Relaxed crystal structures

SrY7Mo8F48 (P-1), relaxed in r2SCAN+U:
{"group": "P-1", "cell": {"a": 11.67, "b": 11.744, "c": 11.838, "alpha": 60.92, "beta": 60.56, "gamma": 60.28}, "sites": [["Sr", "1a", 0, 0, 0], ["Y", "1b", 0, 0, 0.5], ["Y", "1c", 0, 0.5, 0], ["Y", "1d", 0.5, 0, 0], ["Y", "1e", 0.5, 0.5, 0], ["Y", "1f", 0.5, 0, 0.5], ["Y", "1g", 0, 0.5, 0.5], ["Y", "1h", 0.5, 0.5, 0.5], ["Mo", "2i", 0.25, 0.25, 0.2501], ["Mo", "2i", 0.2519, 0.2538, 0.7473], ["Mo", "2i", 0.2527, 0.7483, 0.2529], ["Mo", "2i", 0.2544, 0.7467, 0.7467], ["F", "2i", 0.0904, 0.1839, 0.8644], ["F", "2i", 0.0984, 0.6582, 0.3713], ["F", "2i", 0.1035, 0.3779, 0.1522], ["F", "2i", 0.11, 0.8771, 0.6523], ["F", "2i", 0.1223, 0.134, 0.395], ["F", "2i", 0.1226, 0.6383, 0.8952], ["F", "2i", 0.1338, 0.9088, 0.1421], ["F", "2i", 0.1365, 0.4078, 0.6197], ["F", "2i", 0.1588, 0.3747, 0.3683], ["F", "2i", 0.1632, 0.8599, 0.3859], ["F", "2i", 0.1651, 0.378, 0.8675], ["F", "2i", 0.1869, 0.8652, 0.8525], ["F", "2i", 0.3304, 0.6225, 0.6353], ["F", "2i", 0.3395, 0.1285, 0.6275], ["F", "2i", 0.3413, 0.1252, 0.1319], ["F", "2i", 0.3421, 0.636, 0.1202], ["F", "2i", 0.3684, 0.0989, 0.874], ["F", "2i", 0.3763, 0.5854, 0.3712], ["F", "2i", 0.3776, 0.366, 0.1055], ["F", "2i", 0.3849, 0.8561, 0.5977], ["F", "2i", 0.3967, 0.1221, 0.3477], ["F", "2i", 0.3986, 0.6141, 0.8412], ["F", "2i", 0.4076, 0.8373, 0.1335], ["F", "2i", 0.4161, 0.3332, 0.6239]]}

KY7Mo8F48 (P-1), relaxed in r2SCAN+U:
{"group": "P-1", "cell": {"a": 10.925, "b": 10.968, "c": 11.876, "alpha": 62.75, "beta": 63, "gamma": 60.34}, "sites": [["K", "1a", 0, 0, 0], ["Y", "1b", 0, 0, 0.5], ["Y", "1c", 0, 0.5, 0], ["Y", "1d", 0.5, 0, 0], ["Y", "1e", 0.5, 0.5, 0], ["Y", "1f", 0.5, 0, 0.5], ["Y", "1g", 0, 0.5, 0.5], ["Y", "1h", 0.5, 0.5, 0.5], ["Mo", "2i", 0.2503, 0.2498, 0.2503], ["Mo", "2i", 0.2498, 0.7469, 0.7459], ["Mo", "2i", 0.2506, 0.7466, 0.2522], ["Mo", "2i", 0.2579, 0.249, 0.7492], ["F", "2i", 0.0613, 0.8662, 0.8453], ["F", "2i", 0.0758, 0.3709, 0.3729], ["F", "2i", 0.0783, 0.3674, 0.8728], ["F", "2i", 0.0779, 0.866, 0.3703], ["F", "2i", 0.1274, 0.3178, 0.6293], ["F", "2i", 0.1291, 0.3149, 0.1292], ["F", "2i", 0.1378, 0.7732, 0.1578], ["F", "2i", 0.1423, 0.8075, 0.6109], ["F", "2i", 0.1838, 0.0728, 0.3702], ["F", "2i", 0.1898, 0.5648, 0.8691], ["F", "2i", 0.1933, 0.575, 0.3802], ["F", "2i", 0.2311, 0.0607, 0.8679], ["F", "2i", 0.3093, 0.4396, 0.6222], ["F", "2i", 0.3136, 0.914, 0.136], ["F", "2i", 0.3152, 0.9264, 0.6231], ["F", "2i", 0.3167, 0.4267, 0.1304], ["F", "2i", 0.3654, 0.6814, 0.8765], ["F", "2i", 0.3664, 0.6911, 0.3684], ["F", "2i", 0.3712, 0.187, 0.3715], ["F", "2i", 0.3884, 0.1919, 0.8639], ["F", "2i", 0.4237, 0.1286, 0.1275], ["F", "2i", 0.4259, 0.6286, 0.1337], ["F", "2i", 0.4356, 0.1363, 0.62], ["F", "2i", 0.4422, 0.6193, 0.6298]]}

SrY7Mo8F48 (R-3), relaxed in r2SCAN:
{"group": "R-3", "cell": {"a": 11.732, "c": 29.384}, "sites": [["Sr", "3a", 0, 0, 0], ["Y", "3b", 0, 0, 0.5], ["Y", "9d", 0.5, 0, 0.5], ["Y", "9e", 0.5, 0, 0], ["Mo", "6c", 0, 0, 0.25], ["Mo", "18f", 0.0041, 0.5012, 0.249], ["F", "18f", 0.0016, 0.781, 0.3793], ["F", "18f", 0.0034, 0.2273, 0.1224], ["F", "18f", 0.0104, 0.7316, 0.6257], ["F", "18f", 0.0132, 0.7268, 0.1278], ["F", "18f", 0.0466, 0.8779, 0.5428], ["F", "18f", 0.0497, 0.8654, 0.0468], ["F", "18f", 0.0605, 0.1623, 0.7903], ["F", "18f", 0.0605, 0.1624, 0.2903]]}

Y7NbMo8F48 (P-1), relaxed in r2SCAN+U:
{"group": "P-1", "cell": {"a": 11.25, "b": 11.254, "c": 11.805, "alpha": 89.94, "beta": 61.55, "gamma": 60.1}, "sites": [["Y", "1a", 0, 0, 0], ["Y", "1b", 0, 0, 0.5], ["Y", "1c", 0, 0.5, 0], ["Y", "1d", 0.5, 0, 0], ["Y", "1e", 0.5, 0.5, 0], ["Y", "1f", 0.5, 0, 0.5], ["Y", "1g", 0, 0.5, 0.5], ["Nb", "1h", 0.5, 0.5, 0.5], ["Mo", "2i", 0.0001, 0.75, 0.2499], ["Mo", "2i", 0.0051, 0.7478, 0.748], ["Mo", "2i", 0.4993, 0.2541, 0.747], ["Mo", "2i", 0.4991, 0.7479, 0.748], ["F", "2i", 0.0421, 0.3233, 0.3763], ["F", "2i", 0.043, 0.3768, 0.1337], ["F", "2i", 0.0484, 0.8204, 0.8746], ["F", "2i", 0.0479, 0.875, 0.6313], ["F", "2i", 0.0493, 0.3204, 0.8733], ["F", "2i", 0.0487, 0.8207, 0.3735], ["F", "2i", 0.0514, 0.3713, 0.6284], ["F", "2i", 0.0518, 0.8713, 0.1284], ["F", "2i", 0.2399, 0.0869, 0.1283], ["F", "2i", 0.2426, 0.0788, 0.6281], ["F", "2i", 0.2426, 0.5782, 0.1281], ["F", "2i", 0.2525, 0.5818, 0.6238], ["F", "2i", 0.257, 0.4212, 0.3702], ["F", "2i", 0.2567, 0.4223, 0.8728], ["F", "2i", 0.2568, 0.92, 0.8681], ["F", "2i", 0.2586, 0.9163, 0.376], ["F", "2i", 0.4467, 0.6302, 0.8736], ["F", "2i", 0.4485, 0.1314, 0.3739], ["F", "2i", 0.4487, 0.1801, 0.6279], ["F", "2i", 0.4486, 0.6762, 0.1325], ["F", "2i", 0.4514, 0.6731, 0.6261], ["F", "2i", 0.4566, 0.1302, 0.8693], ["F", "2i", 0.4569, 0.1746, 0.1278], ["F", "2i", 0.4576, 0.6162, 0.3714]]}

Y7InMo8F48 (R-3), relaxed in r2SCAN+U:
{"group": "R-3", "cell": {"a": 11.212, "c": 29.581}, "sites": [["Y", "3a", 0, 0, 0], ["Y", "9d", 0.5, 0, 0.5], ["Y", "9e", 0.5, 0, 0], ["In", "3b", 0, 0, 0.5], ["Mo", "6c", 0, 0, 0.2501], ["Mo", "18f", 0.0044, 0.5022, 0.2491], ["F", "18f", 0.0015, 0.3006, 0.6222], ["F", "18f", 0.0033, 0.3045, 0.1234], ["F", "18f", 0.0055, 0.806, 0.6243], ["F", "18f", 0.0082, 0.8038, 0.125], ["F", "18f", 0.0274, 0.8663, 0.2908], ["F", "18f", 0.028, 0.8669, 0.7908], ["F", "18f", 0.0337, 0.1655, 0.5408], ["F", "18f", 0.0422, 0.175, 0.0428]]}

BaY7Mo8F48 (R-3), relaxed in r2SCAN:
{"group": "R-3", "cell": {"a": 11.488, "c": 29.712}, "sites": [["Ba", "3a", 0, 0, 0], ["Y", "3b", 0, 0, 0.5], ["Y", "9d", 0.5, 0, 0.5], ["Y", "9e", 0.5, 0, 0], ["Mo", "6c", 0, 0, 0.25], ["Mo", "18f", 0.0087, 0.5024, 0.2479], ["F", "18f", 0.0039, 0.7964, 0.3798], ["F", "18f", 0.0055, 0.2182, 0.1227], ["F", "18f", 0.0136, 0.7239, 0.6261], ["F", "18f", 0.0173, 0.7146, 0.1299], ["F", "18f", 0.0283, 0.863, 0.5429], ["F", "18f", 0.0308, 0.8392, 0.0501], ["F", "18f", 0.0493, 0.1628, 0.2901], ["F", "18f", 0.0492, 0.1625, 0.7902]]}

Y7WMo8F48 (R-3), relaxed in r2SCAN+U:
{"group": "R-3", "cell": {"a": 11.167, "c": 29.635}, "sites": [["Y", "3a", 0, 0, 0], ["Y", "9d", 0.5, 0, 0.5], ["Y", "9e", 0.5, 0, 0], ["W", "3b", 0, 0, 0.5], ["Mo", "6c", 0, 0, 0.2501], ["Mo", "18f", 0.0046, 0.5023, 0.2491], ["F", "18f", 0.0016, 0.302, 0.6222], ["F", "18f", 0.0035, 0.3061, 0.1234], ["F", "18f", 0.0055, 0.8076, 0.6244], ["F", "18f", 0.0084, 0.8052, 0.1251], ["F", "18f", 0.026, 0.8649, 0.2908], ["F", "18f", 0.0265, 0.8655, 0.7908], ["F", "18f", 0.0327, 0.1649, 0.541], ["F", "18f", 0.0409, 0.1751, 0.0429]]}

Y7ScMo8F48 (R-3), relaxed in r2SCAN+U:
{"group": "R-3", "cell": {"a": 11.416, "c": 29.344}, "sites": [["Y", "3a", 0, 0, 0], ["Y", "9d", 0.5, 0, 0.5], ["Y", "9e", 0.5, 0, 0], ["Sc", "3b", 0, 0, 0.5], ["Mo", "6c", 0, 0, 0.25], ["Mo", "18f", 0.0055, 0.5029, 0.2488], ["F", "18f", 0.0005, 0.2954, 0.1222], ["F", "18f", 0.0016, 0.7097, 0.3792], ["F", "18f", 0.0069, 0.7992, 0.6251], ["F", "18f", 0.0104, 0.7964, 0.1262], ["F", "18f", 0.0336, 0.8724, 0.2909], ["F", "18f", 0.034, 0.8729, 0.7909], ["F", "18f", 0.0491, 0.163, 0.5399], ["F", "18f", 0.0536, 0.1754, 0.0429]]}

LuY7Mo8F48 (R-3), relaxed in r2SCAN+U:
{"group": "R-3", "cell": {"a": 11.572, "c": 29.389}, "sites": [["Lu", "3a", 0, 0, 0], ["Y", "3b", 0, 0, 0.5], ["Y", "9d", 0.5, 0, 0.5], ["Y", "9e", 0.5, 0, 0], ["Mo", "6c", 0, 0, 0.25], ["Mo", "18f", 0.0014, 0.5008, 0.7497], ["F", "18f", 0.0029, 0.2881, 0.123], ["F", "18f", 0.0035, 0.2895, 0.6235], ["F", "18f", 0.0054, 0.7905, 0.1243], ["F", "18f", 0.0063, 0.7898, 0.6246], ["F", "18f", 0.0425, 0.8807, 0.7907], ["F", "18f", 0.0426, 0.8808, 0.2907], ["F", "18f", 0.0505, 0.1691, 0.0419], ["F", "18f", 0.0517, 0.1724, 0.5427]]}
